Relaxed point defects in GeAlTe (P-3m1)

Each is one defect in a periodic cell, named by the atoms that it adds and removes. Nearby atoms may have rearranged, and its site needn't be the most stable one. Unless it was free, the lattice is the bulk crystal's, which may come from another functional.

Al in place of one Te atom (Al19Ge18Te17, charge +3), relaxed in r2SCAN+rVV10:
54
Lattice="-12.1103 0 0 -6.0551 -10.4878 0 -6.0551 3.4959 11.9316" pbc="T T T"
Ge -10.15 -1.098 0.348
Ge -1.969 -1.119 0.338
Ge -6.079 -8.182 0.386
Ge -14.222 -8.117 0.407
Ge -10.024 -8.116 0.405
Ge -4.044 -4.762 0.366
Ge -12.095 -4.661 0.358
Ge -8.038 -4.738 0.371
Ge -6.075 -1.082 0.547
Al -18.194 -8.141 2.849
Al -16.184 -4.654 2.846
Al -12.128 -4.629 2.821
Al -14.158 -1.109 2.822
Al -10.123 -1.102 2.824
Al -14.186 -8.112 2.872
Al -10.093 -8.112 2.875
Al -8.08 -4.647 2.85
Al -6.096 -1.087 3.027
Te -12.147 -9.215 4.145
Te -18.19 -5.814 4.121
Te -14.15 -5.771 4.095
Te -10.119 -5.77 4.102
Te -16.159 -2.307 4.079
Te -12.142 -2.281 4.051
Te -8.138 -2.301 4.095
Te -14.148 1.196 4.131
Te -10.13 1.201 4.129
Te -12.083 -4.72 7.649
Te -14.155 -8.206 7.719
Te -10.015 -8.194 7.702
Te -16.118 -4.749 7.663
Te -8.036 -4.744 7.67
Te -14.055 -1.203 7.685
Te -10.073 -1.201 7.713
Te -6.01 -1.221 7.674
Al -8.019 -2.395 8.947
Al -6.021 1.105 8.95
Al -14.09 -5.85 8.965
Al -10.082 -5.843 8.965
Al -18.139 -5.651 9.047
Al -16.12 -2.39 8.954
Al -12.075 -2.416 8.973
Al -14.307 0.977 9.083
Al -9.839 0.96 9.138
Al -12.084 2.304 9.939
Ge -22.234 -5.786 11.417
Ge -14.126 -5.801 11.414
Ge -12.101 -2.383 11.429
Ge -20.145 -2.319 11.412
Ge -16.138 -2.311 11.422
Ge -18.154 1.149 11.414
Ge -18.18 -5.664 11.535
Ge -10.088 1.14 11.647
Ge -14.154 1.152 11.58

Al in place of one Te atom (Al19Ge18Te17, charge -1), relaxed in r2SCAN+rVV10:
54
Lattice="-12.1103 0 0 -6.0551 -10.4878 0 -6.0551 3.4959 11.9316" pbc="T T T"
Ge -6.07 -1.17 0.32
Ge -14.135 -8.159 0.437
Ge -10.089 -8.166 0.437
Ge -6.053 -8.163 0.377
Ge -12.111 -4.665 0.407
Ge -8.071 -4.671 0.444
Ge -4.052 -4.654 0.412
Ge -10.108 -1.171 0.44
Ge -2.042 -1.163 0.41
Al -18.187 -8.138 2.842
Al -6.09 -1.144 2.781
Al -14.166 -8.128 2.887
Al -10.099 -8.136 2.891
Al -8.087 -4.653 2.898
Al -16.183 -4.64 2.872
Al -12.133 -4.638 2.863
Al -14.162 -1.13 2.867
Al -10.128 -1.132 2.889
Te -14.159 -5.785 4.147
Te -16.204 -2.285 4.112
Te -12.153 -2.305 4.142
Te -8.089 -2.291 4.123
Te -6.085 1.172 4.115
Te -18.184 -5.829 4.176
Te -10.128 -5.794 4.159
Te -14.129 1.2 4.17
Te -10.138 1.206 4.168
Te -14.037 -8.185 7.721
Te -10.094 -8.182 7.745
Te -16.099 -4.647 7.741
Te -14.112 -1.233 7.74
Te -10.021 -1.244 7.737
Te -12.067 -4.691 7.835
Te -8.047 -4.656 7.765
Te -6.015 -1.193 7.845
Al -12.09 2.304 8.394
Al -10.014 1.119 8.926
Al -14.131 -5.865 9.021
Al -10.021 -5.869 9.041
Al -18.124 -5.799 9.002
Al -12.074 -2.313 9.027
Al -14.15 1.108 8.997
Al -16.085 -2.37 9.063
Al -8.059 -2.37 9.062
Al -6.022 1.176 9.054
Ge -10.073 1.152 11.429
Ge -22.184 -5.839 11.508
Ge -18.167 -5.778 11.482
Ge -14.138 -5.828 11.491
Ge -20.194 -2.331 11.524
Ge -16.13 -2.339 11.528
Ge -12.113 -2.315 11.495
Ge -14.177 1.14 11.484
Ge -18.176 1.18 11.518

Al in place of one Te atom (Al19Ge18Te17, charge -3), loosely relaxed in r2SCAN+rVV10:
54
Lattice="-12.1103 0 0 -6.0551 -10.4878 0 -6.0551 3.4959 11.9316" pbc="T T T"
Ge -14.089 -8.199 0.397
Ge -10.113 -8.189 0.384
Ge -12.125 -4.67 0.415
Ge -8.084 -4.634 0.393
Ge -4.041 -4.633 0.397
Ge -10.067 -1.189 0.422
Ge -2.036 -1.17 0.416
Ge -6.036 -8.151 0.454
Ge -6.065 -1.183 0.517
Al -10.149 -8.147 2.834
Al -16.174 -4.608 2.85
Al -8.114 -4.591 2.844
Al -14.161 -8.163 2.853
Al -18.195 -8.111 2.915
Al -12.144 -4.634 2.865
Al -14.158 -1.131 2.869
Al -10.109 -1.115 2.88
Al -6.086 -1.138 2.949
Te -14.169 -5.804 4.129
Te -10.12 -5.801 4.122
Te -18.213 -5.731 4.141
Te -16.152 -2.3 4.195
Te -12.141 -2.298 4.153
Te -8.128 -2.292 4.216
Te -14.199 1.208 4.154
Te -10.132 1.213 4.217
Te -6.094 1.218 4.197
Al -18.096 -8.273 7.147
Te -12.059 -4.675 7.828
Te -6.04 -1.2 7.848
Te -20.077 -4.756 7.895
Te -16.15 -4.73 7.881
Te -14.121 -1.143 7.879
Te -10.062 -1.102 7.907
Te -16.065 2.262 7.886
Te -8.066 2.289 7.891
Al -18.111 -6.462 8.932
Al -10.033 -5.87 9.046
Al -8.094 -2.4 9.048
Al -12.084 -2.309 9.043
Al -13.627 1.404 8.953
Al -10.529 1.446 8.992
Al -14.097 -5.85 9.051
Al -16.111 -2.386 9.055
Al -6.024 1.17 9.069
Ge -18.151 -5.908 11.419
Ge -14.088 1.198 11.433
Ge -22.195 -5.834 11.519
Ge -14.1 -5.816 11.526
Ge -20.191 -2.348 11.512
Ge -16.152 -2.336 11.516
Ge -12.11 -2.324 11.518
Ge -18.162 1.173 11.53
Ge -10.125 1.206 11.462

Al in place of one Te atom (Al19Ge18Te17, charge +2, atomic moments summing to 0.4 μB), relaxed in r2SCAN+rVV10:
54
Lattice="-12.1103 0 0 -6.0551 -10.4878 0 -6.0551 3.4959 11.9316" pbc="T T T"
Ge -6.074 -8.167 0.379
Ge -14.207 -8.09 0.439
Ge -10.017 -8.08 0.437
Ge -8.025 -4.698 0.359
Ge -4.048 -4.723 0.383
Ge -12.094 -4.643 0.37
Ge -10.131 -1.093 0.354
Ge -6.012 -1.06 0.447
Ge -1.954 -1.107 0.379
Al -18.191 -8.14 2.845
Al -12.127 -4.631 2.832
Al -8.07 -4.639 2.839
Al -14.134 -1.103 2.849
Al -10.119 -1.107 2.829
Al -14.187 -8.094 2.892
Al -10.074 -8.1 2.896
Al -16.185 -4.656 2.851
Al -6.074 -1.101 2.92
Te -12.139 -9.248 4.11
Te -18.193 -5.816 4.13
Te -14.151 -5.756 4.125
Te -10.106 -5.754 4.117
Te -16.164 -2.297 4.07
Te -12.126 -2.293 4.083
Te -8.102 -2.286 4.069
Te -10.131 1.201 4.137
Te -14.134 1.205 4.162
Te -14.186 -8.223 7.716
Te -10.029 -8.205 7.71
Te -16.157 -4.76 7.706
Te -12.101 -4.766 7.687
Te -8.045 -4.733 7.693
Te -14.077 -1.261 7.669
Te -10.07 -1.27 7.677
Te -6.023 -1.218 7.7
Al -14.13 -5.88 8.987
Al -10.068 -5.857 8.985
Al -16.14 -2.408 8.974
Al -12.077 -2.436 8.966
Al -8.034 -2.398 8.97
Al -14.302 0.929 9.048
Al -6.055 1.117 8.965
Al -18.185 -5.699 9.097
Al -9.952 0.925 9.059
Al -12.108 2.264 9.79
Ge -22.212 -5.774 11.438
Ge -14.134 -5.795 11.438
Ge -12.092 -2.362 11.423
Ge -20.157 -2.297 11.434
Ge -16.128 -2.285 11.439
Ge -18.149 1.171 11.428
Ge -14.134 1.187 11.536
Ge -18.166 -5.619 11.566
Ge -10.02 1.142 11.557

Al in place of one Te atom (Al19Ge18Te17, charge -2, atomic moments summing to 0.3 μB), loosely relaxed in r2SCAN+rVV10:
54
Lattice="-12.1103 0 0 -6.0551 -10.4878 0 -6.0551 3.4959 11.9316" pbc="T T T"
Ge -14.11 -8.168 0.424
Ge -10.096 -8.166 0.426
Ge -6.05 -8.15 0.408
Ge -12.116 -4.663 0.431
Ge -8.079 -4.639 0.408
Ge -4.038 -4.636 0.408
Ge -10.078 -1.178 0.415
Ge -6.06 -1.173 0.418
Ge -2.037 -1.161 0.418
Al -18.181 -8.126 2.867
Al -14.156 -8.139 2.876
Al -10.097 -8.135 2.88
Al -16.167 -4.631 2.867
Al -12.13 -4.635 2.887
Al -8.09 -4.631 2.868
Al -14.149 -1.129 2.875
Al -10.107 -1.131 2.871
Al -6.081 -1.147 2.867
Te -18.187 -5.794 4.16
Te -14.153 -5.798 4.16
Te -10.111 -5.794 4.161
Te -16.171 -2.298 4.158
Te -12.13 -2.295 4.158
Te -8.1 -2.301 4.167
Te -14.137 1.2 4.176
Te -10.123 1.199 4.172
Te -6.075 1.195 4.152
Al -18.164 -8.234 7.679
Te -14.088 -8.19 7.805
Te -20.118 -4.692 7.843
Te -16.146 -4.683 7.813
Te -12.076 -4.684 7.835
Te -14.136 -1.213 7.806
Te -10.039 -1.193 7.821
Te -6.031 -1.202 7.835
Te -4.051 2.289 7.811
Al -13.962 1.238 8.936
Al -10.247 1.276 8.948
Al -18.118 -6.133 8.99
Al -14.131 -5.85 9.032
Al -10.031 -5.859 9.04
Al -12.082 -2.309 9.033
Al -16.112 -2.385 9.064
Al -8.074 -2.382 9.062
Al -6.049 1.156 9.067
Ge -14.122 1.174 11.438
Ge -10.096 1.183 11.449
Ge -22.19 -5.827 11.513
Ge -18.152 -5.833 11.474
Ge -14.123 -5.818 11.506
Ge -20.182 -2.334 11.524
Ge -16.148 -2.331 11.527
Ge -12.108 -2.313 11.505
Ge -18.169 1.171 11.527

Ge in place of one Al atom (Al17Ge19Te18, charge -1), loosely relaxed in r2SCAN+rVV10:
54
Lattice="-12.1103 0 0 -6.0551 -10.4878 0 -6.0551 3.4959 11.9316" pbc="T T T"
Ge -10.077 -8.17 0.449
Ge -6.033 -8.175 0.351
Ge -12.105 -4.665 0.419
Ge -4.024 -4.667 0.404
Ge -6.044 -1.17 0.434
Ge -2.011 -1.17 0.408
Ge -14.095 -8.159 0.473
Ge -8.061 -4.672 0.464
Ge -10.072 -1.197 0.473
Ge -7.356 -7.427 2.26
Al -14.224 -8.189 2.94
Al -10.102 -8.125 2.917
Al -16.184 -4.674 2.861
Al -8.094 -4.662 2.933
Al -12.139 -4.628 2.881
Al -14.149 -1.127 2.867
Al -6.085 -1.139 2.9
Al -10.1 -1.042 2.938
Te -16.27 -9.228 4.067
Te -18.169 -5.866 4.112
Te -14.155 -5.793 4.133
Te -16.168 -2.327 4.125
Te -12.136 -2.292 4.129
Te -14.147 1.184 4.132
Te -10.157 -5.784 4.184
Te -8.1 -2.294 4.153
Te -6.098 1.191 4.155
Te -18.141 -8.187 7.776
Te -14.095 -8.206 7.75
Te -10.055 -8.177 7.805
Te -16.146 -4.68 7.766
Te -12.077 -4.695 7.802
Te -8.059 -4.7 7.798
Te -14.118 -1.184 7.773
Te -10.055 -1.193 7.756
Te -6.017 -1.201 7.804
Al -14.133 -5.867 9.011
Al -12.088 -2.33 9.028
Al -10.067 1.141 9.041
Al -18.151 -5.86 9.07
Al -10.073 -5.848 9.105
Al -16.114 -2.36 9.084
Al -8.054 -2.357 9.059
Al -14.096 1.145 9.079
Al -6.029 1.147 9.063
Ge -18.156 -5.83 11.525
Ge -14.13 -5.84 11.458
Ge -20.168 -2.343 11.517
Ge -16.127 -2.336 11.544
Ge -12.095 -2.312 11.478
Ge -18.144 1.17 11.52
Ge -14.107 1.159 11.534
Ge -10.081 1.166 11.503
Ge -22.139 -5.855 11.572

Ge in place of one Al atom (Al17Ge19Te18, charge -3), relaxed in r2SCAN+rVV10:
54
Lattice="-12.1103 0 0 -6.0551 -10.4878 0 -6.0551 3.4959 11.9316" pbc="T T T"
Ge -6.034 -7.973 0.317
Ge -14.127 -8.148 0.439
Ge -12.07 -4.659 0.419
Ge -8.03 -4.678 0.398
Ge -4.004 -4.618 0.363
Ge -6.045 -1.169 0.414
Ge -10.066 -1.143 0.448
Ge -10.049 -8.154 0.492
Ge -1.991 -1.035 0.51
Ge -6.977 -7.956 2.583
Al -8.036 -5.149 2.808
Al -16.208 -4.776 2.812
Al -14.204 -8.262 2.902
Al -9.616 -8.053 2.942
Al -12.096 -4.679 2.884
Al -6.08 -1.19 2.883
Al -10.012 -1.145 2.924
Al -14.174 -1.029 3.02
Te -12.063 -9.288 3.953
Te -8.035 -2.545 3.982
Te -14.137 -5.846 4.065
Te -16.18 -2.458 4.062
Te -12.111 -2.322 4.09
Te -10.136 1.135 4.103
Te -18.07 -6.011 4.177
Te -10.166 -5.808 4.271
Te -14.563 0.855 4.765
Te -14.091 -8.147 7.747
Te -14.161 -1.157 7.694
Te -9.999 -1.127 7.712
Te -18.135 -8.174 7.797
Te -10.124 -8.12 7.828
Te -16.152 -4.664 7.762
Te -8.045 -4.676 7.797
Te -12.091 -4.62 7.756
Te -6.025 -1.142 7.798
Al -12.086 -2.223 8.936
Al -14.112 -5.811 9.02
Al -14.129 1.155 9.045
Al -18.148 -5.843 9.103
Al -10.096 -5.789 9.096
Al -16.124 -2.338 9.055
Al -8.046 -2.328 9.052
Al -10.04 1.181 9.067
Al -6.067 1.191 9.115
Ge -12.055 -2.199 11.344
Ge -22.201 -5.786 11.54
Ge -14.083 -5.738 11.46
Ge -20.145 -2.324 11.507
Ge -16.103 -2.344 11.51
Ge -14.112 1.167 11.5
Ge -10.023 1.241 11.534
Ge -18.141 -5.81 11.558
Ge -18.167 1.212 11.582

Ge in place of one Al atom (Al17Ge19Te18, charge -5), loosely relaxed in r2SCAN+rVV10:
54
Lattice="-12.1103 0 0 -6.0551 -10.4878 0 -6.0551 3.4959 11.9316" pbc="T T T"
Ge -14.133 -8.151 0.396
Ge -10.056 -8.165 0.428
Ge -6.028 -8.099 0.408
Ge -12.122 -4.691 0.399
Ge -10.067 -1.165 0.417
Ge -6.043 -1.165 0.363
Ge -2.003 -1.156 0.42
Ge -8.078 -4.655 0.525
Ge -4.094 -4.648 0.477
Ge -6.077 -7.089 2.664
Al -6.059 -1.229 2.836
Al -14.267 -8.215 2.866
Al -10.025 -8.236 2.909
Al -16.654 -5.09 2.907
Al -12.106 -4.744 2.863
Al -14.207 -1.164 2.885
Al -10.055 -1.156 2.885
Al -7.582 -5.071 2.97
Te -14.215 -5.847 4.033
Te -16.188 -2.518 3.956
Te -8.052 -2.462 4.001
Te -6.118 1.138 4.032
Te -10.235 1.161 4.032
Te -10.024 -5.862 4.074
Te -12.127 -2.374 4.057
Te -14.257 1.023 4.244
Te -18.079 -5.521 5.215
Te -18.147 -8.131 7.717
Te -16.097 -4.66 7.74
Te -14.148 -1.152 7.725
Te -10.051 -1.133 7.715
Te -14.08 -8.17 7.753
Te -10.092 -8.167 7.765
Te -12.105 -4.669 7.773
Te -8.12 -4.635 7.804
Te -6.032 -1.191 7.784
Al -18.143 -5.798 9.016
Al -12.105 -2.28 8.995
Al -14.103 1.179 9.045
Al -10.078 1.204 9.033
Al -14.123 -5.827 9.085
Al -10.105 -5.836 9.078
Al -16.11 -2.362 9.084
Al -8.084 -2.313 9.073
Al -6.033 1.145 9.061
Ge -12.137 -2.271 11.415
Ge -22.203 -5.825 11.502
Ge -18.144 -5.804 11.485
Ge -14.067 -5.826 11.517
Ge -20.228 -2.298 11.512
Ge -16.129 -2.32 11.521
Ge -14.119 1.138 11.485
Ge -18.143 1.163 11.517
Ge -10.048 1.162 11.48

Ge in place of one Al atom (Al17Ge19Te18, charge -4, atomic moments summing to 0.4 μB), loosely relaxed in r2SCAN+rVV10:
54
Lattice="-12.1103 0 0 -6.0551 -10.4878 0 -6.0551 3.4959 11.9316" pbc="T T T"
Ge -6.015 -8.111 0.322
Ge -14.131 -8.153 0.403
Ge -10.065 -8.185 0.445
Ge -12.105 -4.679 0.41
Ge -10.082 -1.163 0.416
Ge -6.043 -1.165 0.383
Ge -1.989 -1.154 0.424
Ge -8.023 -4.698 0.535
Ge -4.093 -4.647 0.48
Ge -6.008 -7.126 2.55
Al -10.08 -8.272 2.925
Al -14.262 -8.209 2.87
Al -16.53 -5.131 2.924
Al -12.1 -4.694 2.873
Al -6.083 -1.26 2.851
Al -14.187 -1.115 2.888
Al -10.108 -1.083 2.879
Al -7.687 -5.171 3.01
Te -16.151 -2.488 3.923
Te -16.398 -9.196 3.968
Te -8.136 -2.434 3.967
Te -14.169 -5.853 4.064
Te -10.068 -5.895 4.1
Te -12.13 -2.336 4.084
Te -6.159 1.096 4.066
Te -14.254 1.072 4.239
Te -18.132 -5.261 5.101
Te -14.082 -8.183 7.739
Te -14.151 -1.164 7.713
Te -10.033 -1.138 7.705
Te -18.154 -8.164 7.767
Te -10.076 -8.191 7.765
Te -16.091 -4.676 7.786
Te -12.092 -4.678 7.756
Te -8.112 -4.642 7.826
Te -6.02 -1.223 7.804
Al -18.151 -5.815 9.04
Al -12.096 -2.28 8.954
Al -6.033 1.132 9.048
Al -10.063 1.186 9.047
Al -14.097 -5.851 9.071
Al -10.101 -5.856 9.059
Al -16.094 -2.363 9.106
Al -8.085 -2.315 9.092
Al -14.114 1.143 9.076
Ge -12.106 -2.277 11.376
Ge -22.185 -5.837 11.479
Ge -18.149 -5.811 11.498
Ge -14.079 -5.83 11.508
Ge -20.218 -2.298 11.537
Ge -14.117 1.127 11.529
Ge -18.145 1.164 11.504
Ge -10.046 1.173 11.5
Ge -16.108 -2.339 11.557

Ge in place of one Te atom (Al18Ge19Te17, charge -2), relaxed in r2SCAN+rVV10:
54
Lattice="-12.1103 0 0 -6.0551 -10.4878 0 -6.0551 3.4959 11.9316" pbc="T T T"
Ge -14.102 -8.185 0.405
Ge -10.109 -8.177 0.402
Ge -6.045 -8.155 0.44
Ge -12.119 -4.668 0.422
Ge -8.08 -4.639 0.404
Ge -4.042 -4.638 0.403
Ge -10.073 -1.182 0.413
Ge -6.057 -1.176 0.448
Ge -2.037 -1.172 0.413
Al -14.155 -8.152 2.861
Al -18.192 -8.125 2.901
Al -10.127 -8.144 2.856
Al -16.18 -4.621 2.857
Al -12.14 -4.64 2.874
Al -8.1 -4.619 2.858
Al -14.162 -1.137 2.868
Al -10.11 -1.13 2.87
Al -6.083 -1.142 2.891
Te -14.17 -5.803 4.135
Te -10.118 -5.8 4.137
Te -12.14 -2.299 4.144
Te -18.2 -5.767 4.15
Te -16.171 -2.3 4.168
Te -8.111 -2.299 4.174
Te -14.175 1.196 4.155
Te -10.12 1.199 4.174
Te -6.086 1.2 4.168
Ge -18.134 -8.21 7.546
Te -20.12 -4.716 7.849
Te -16.127 -4.705 7.845
Te -12.065 -4.683 7.814
Te -14.109 -1.175 7.846
Te -6.031 -1.197 7.835
Te -16.097 2.278 7.847
Te -8.053 2.299 7.847
Te -10.062 -1.156 7.851
Al -18.12 -6.209 8.953
Al -13.812 1.303 8.958
Al -10.353 1.329 8.967
Al -10.045 -5.864 9.051
Al -14.097 -5.848 9.055
Al -16.11 -2.371 9.066
Al -8.076 -2.376 9.061
Al -12.082 -2.331 9.051
Al -6.03 1.161 9.072
Ge -18.155 -5.86 11.436
Ge -14.108 1.181 11.442
Ge -10.103 1.185 11.449
Ge -22.197 -5.828 11.517
Ge -14.113 -5.819 11.522
Ge -20.189 -2.339 11.521
Ge -16.147 -2.332 11.523
Ge -12.111 -2.326 11.519
Ge -18.164 1.171 11.53

Te in place of one Al atom (Al17Ge18Te19, charge +1), loosely relaxed in r2SCAN+rVV10:
54
Lattice="-12.1103 0 0 -6.0551 -10.4878 0 -6.0551 3.4959 11.9316" pbc="T T T"
Ge -14.11 -8.129 0.407
Ge -10.122 -8.121 0.431
Ge -12.129 -4.677 0.435
Ge -8.129 -4.635 0.511
Ge -4.008 -4.62 0.506
Ge -10.07 -1.23 0.479
Ge -6.042 -1.157 0.466
Ge -2.009 -1.192 0.462
Te -18.204 -9.352 2.16
Al -14.125 -8.087 2.861
Al -10.153 -8.112 2.891
Al -12.128 -4.662 2.898
Al -14.224 -1.253 2.935
Al -6.081 -1.174 2.93
Al -16.267 -4.722 2.974
Al -7.998 -4.726 2.983
Al -10.036 -1.245 2.953
Te -10.103 1.188 4.109
Te -18.182 -5.92 4.179
Te -14.148 -5.797 4.174
Te -10.122 -5.808 4.18
Te -16.218 -2.366 4.214
Te -8.052 -2.365 4.223
Te -12.135 -2.33 4.167
Te -14.212 1.13 4.156
Te -6.11 1.188 4.17
Te -18.127 -8.197 7.792
Te -16.139 -4.683 7.758
Te -12.079 -4.681 7.833
Te -8.038 -4.689 7.793
Te -14.11 -1.181 7.764
Te -10.057 -1.168 7.755
Te -6.025 -1.202 7.803
Te -8.029 2.268 7.78
Te -3.988 2.265 7.787
Al -14.144 -5.872 8.985
Al -10.044 -5.884 9.013
Al -12.083 -2.293 9.023
Al -8.065 -2.346 9.048
Al -18.134 -5.86 9.052
Al -16.114 -2.358 9.054
Al -14.076 1.13 9.073
Al -10.064 1.142 9.072
Al -6.017 1.127 9.075
Ge -22.12 -5.885 11.5
Ge -14.221 -5.852 11.456
Ge -18.157 -5.831 11.514
Ge -20.207 -2.302 11.505
Ge -16.153 -2.303 11.513
Ge -12.118 -2.09 11.492
Ge -18.152 1.156 11.54
Ge -14.086 1.171 11.531
Ge -10.092 1.184 11.533
Ge -12.12 -4.528 11.818

Te in place of one Al atom (Al17Ge18Te19, charge -1), relaxed in r2SCAN+rVV10:
54
Lattice="-12.1103 0 0 -6.0551 -10.4878 0 -6.0551 3.4959 11.9316" pbc="T T T"
Ge -6.037 -8.192 0.135
Ge -14.11 -8.142 0.383
Ge -10.088 -8.148 0.41
Ge -12.113 -4.629 0.416
Ge -10.081 -1.147 0.43
Ge -6.057 -1.148 0.428
Ge -2.034 -1.129 0.441
Ge -8.06 -4.68 0.478
Ge -4.042 -4.673 0.475
Te -18.265 -8.89 2.661
Al -14.122 -8.086 2.843
Al -10.16 -8.126 2.881
Al -16.28 -4.698 2.949
Al -12.126 -4.562 2.877
Al -6.078 -1.148 2.897
Al -14.129 -0.983 2.904
Al -10.12 -1.039 2.893
Al -7.966 -4.71 2.958
Te -14.126 -5.757 4.105
Te -10.127 -5.775 4.104
Te -16.146 -2.322 4.06
Te -8.118 -2.318 4.083
Te -12.14 -2.223 4.141
Te -6.118 1.214 4.142
Te -9.812 1.175 4.29
Te -18.167 -5.715 4.353
Te -2.485 1.104 4.438
Te -16.134 -4.65 7.726
Te -8.033 -4.654 7.735
Te -18.146 -8.194 7.791
Te -14.111 -8.2 7.771
Te -10.066 -8.197 7.787
Te -12.081 -4.677 7.758
Te -14.101 -1.188 7.782
Te -10.068 -1.178 7.772
Te -6.029 -1.171 7.789
Al -18.139 -5.831 9.018
Al -14.138 -5.839 8.973
Al -10.036 -5.839 8.983
Al -12.084 -2.345 9.048
Al -16.124 -2.341 9.061
Al -8.056 -2.336 9.05
Al -14.105 1.136 9.085
Al -10.077 1.143 9.084
Al -6.041 1.164 9.074
Ge -22.119 -5.86 11.42
Ge -14.174 -5.841 11.413
Ge -18.148 -5.815 11.482
Ge -20.187 -2.297 11.511
Ge -16.139 -2.306 11.525
Ge -12.1 -2.292 11.503
Ge -18.17 1.212 11.532
Ge -14.118 1.155 11.545
Ge -10.091 1.162 11.548

Te in place of one Al atom (Al17Ge18Te19, charge -3), relaxed in r2SCAN+rVV10:
54
Lattice="-12.1103 0 0 -6.0551 -10.4878 0 -6.0551 3.4959 11.9316" pbc="T T T"
Ge -5.982 -8.191 0.065
Ge -10.063 -8.145 0.432
Ge -12.128 -4.669 0.411
Ge -8.062 -4.681 0.446
Ge -6.046 -1.167 0.395
Ge -2.017 -1.138 0.449
Ge -14.162 -8.239 0.474
Ge -4.059 -4.682 0.464
Ge -10.085 -1.122 0.477
Te -17.404 -8.565 2.52
Al -14.643 -8.265 2.949
Al -10.073 -8.173 2.904
Al -16.332 -4.657 2.943
Al -8.027 -4.657 2.923
Al -12.176 -4.615 2.865
Al -6.144 -1.108 2.863
Al -14.222 -0.985 2.924
Al -10.283 -0.645 2.946
Te -12.231 -9.2 3.94
Te -8.234 -2.257 3.937
Te -14.231 -5.824 4.048
Te -10.15 -5.778 4.087
Te -4.108 -2.274 4.065
Te -12.181 -2.223 4.052
Te -14.331 1.176 4.321
Te -18.247 -5.597 4.382
Te -9.627 0.904 5.029
Te -12.085 -4.683 7.719
Te -8.002 -4.662 7.692
Te -4.026 2.223 7.682
Te -18.149 -8.191 7.818
Te -14.074 -8.17 7.808
Te -16.117 -4.676 7.752
Te -14.12 -1.201 7.753
Te -10.061 -1.227 7.802
Te -6.067 -1.187 7.82
Al -10.015 -5.902 8.869
Al -14.101 -5.831 9.027
Al -12.105 -2.361 9.03
Al -18.14 -5.83 9.058
Al -16.133 -2.35 9.054
Al -8.072 -2.397 9.108
Al -14.135 1.132 9.07
Al -10.055 1.13 9.066
Al -6.019 1.164 9.1
Ge -22.101 -5.904 11.278
Ge -18.145 -5.798 11.519
Ge -14.144 -5.825 11.455
Ge -16.138 -2.319 11.513
Ge -12.112 -2.3 11.46
Ge -14.143 1.166 11.529
Ge -10.069 1.152 11.525
Ge -20.203 -2.388 11.568
Ge -18.148 1.188 11.555

Te in place of one Al atom (Al17Ge18Te19, charge -2, atomic moments summing to 0.6 μB), loosely relaxed in r2SCAN+rVV10:
54
Lattice="-12.1103 0 0 -6.0551 -10.4878 0 -6.0551 3.4959 11.9316" pbc="T T T"
Ge -6.06 -8.174 0.066
Ge -14.11 -8.13 0.413
Ge -12.089 -4.656 0.423
Ge -4.016 -4.683 0.442
Ge -6.068 -1.18 0.418
Ge -10.09 -1.147 0.44
Ge -10.02 -8.232 0.479
Ge -8.04 -4.686 0.47
Ge -2.048 -1.097 0.463
Te -6.811 -8.593 2.496
Al -14.206 -8.132 2.872
Al -16.234 -4.683 2.906
Al -12.088 -4.614 2.877
Al -6.031 -1.127 2.888
Al -10.066 -1.026 2.914
Al -14.037 -0.735 2.939
Al -9.763 -8.256 2.994
Al -7.952 -4.653 2.954
Te -12.133 -9.228 4.01
Te -16.072 -2.313 3.958
Te -14.116 -5.773 4.101
Te -10.045 -5.814 4.084
Te -8.071 -2.259 4.12
Te -12.11 -2.229 4.068
Te -16.18 -9.22 4.153
Te -18.138 -5.662 4.327
Te -14.702 0.862 4.942
Te -16.165 -4.657 7.685
Te -12.063 -4.676 7.721
Te -10.05 -1.185 7.741
Te -8.054 2.235 7.687
Te -18.153 -8.192 7.812
Te -10.112 -8.161 7.848
Te -8.024 -4.678 7.768
Te -14.107 -1.22 7.81
Te -5.985 -1.177 7.82
Al -14.148 -5.877 8.858
Al -10.052 -5.818 9.033
Al -12.064 -2.348 9.024
Al -8.039 -2.337 9.035
Al -18.12 -5.838 9.067
Al -16.106 -2.397 9.111
Al -14.129 1.128 9.077
Al -10.063 1.136 9.068
Al -6.073 1.167 9.106
Ge -14.164 -5.864 11.282
Ge -22.119 -5.839 11.461
Ge -18.137 -5.824 11.539
Ge -20.16 -2.308 11.493
Ge -12.079 -2.28 11.462
Ge -14.138 1.146 11.533
Ge -10.079 1.161 11.538
Ge -16.115 -2.375 11.58
Ge -18.189 1.202 11.566

Te in place of one Ge atom (Al18Ge17Te19, charge -2), relaxed in r2SCAN+rVV10:
54
Lattice="-12.1103 0 0 -6.0551 -10.4878 0 -6.0551 3.4959 11.9316" pbc="T T T"
Te -6.059 -7.987 0.169
Ge -14.107 -8.155 0.411
Ge -10.085 -8.165 0.441
Ge -12.079 -4.721 0.385
Ge -8.037 -4.627 0.412
Ge -3.999 -4.591 0.389
Ge -6.05 -1.16 0.438
Ge -10.13 -1.186 0.457
Ge -1.927 -1.142 0.515
Al -7.055 -7.668 2.628
Al -16.208 -4.651 2.833
Al -12.123 -4.665 2.85
Al -14.217 -8.184 2.877
Al -9.734 -8.002 2.857
Al -8.074 -4.645 2.87
Al -10.157 -1.006 2.903
Al -6.072 -1.044 2.894
Al -14.125 -1.089 2.978
Te -16.42 -9.109 3.892
Te -12.086 -9.182 4.046
Te -14.171 -5.798 4.086
Te -16.186 -2.324 4.102
Te -12.11 -2.343 4.142
Te -8.114 -2.22 4.078
Te -18.179 -5.728 4.206
Te -10.111 -5.734 4.19
Te -14.204 1.056 4.465
Te -10.024 -1.272 7.647
Te -8.016 -4.759 7.726
Te -14.08 -1.332 7.703
Te -12.06 2.237 7.745
Te -12.064 -4.889 7.762
Te -16.1 -4.78 7.784
Te -18.103 -1.272 7.789
Te -16.015 2.101 7.834
Te -8.112 2.11 7.804
Al -14.103 -6.041 8.981
Al -9.989 -6.021 8.969
Al -18.144 -5.94 9.046
Al -12.02 -2.507 8.965
Al -16.072 -2.431 9.04
Al -8.062 -2.408 8.996
Al -6.025 1.087 9.042
Al -13.861 0.903 9.157
Al -10.266 0.913 9.168
Ge -12.062 -1.09 10.917
Ge -22.045 -5.945 11.423
Ge -14.221 -5.938 11.438
Ge -18.16 -5.837 11.499
Ge -20.189 -2.333 11.461
Ge -16.074 -2.345 11.496
Ge -18.151 1.133 11.509
Ge -14.167 1.209 11.565
Ge -9.997 1.249 11.585
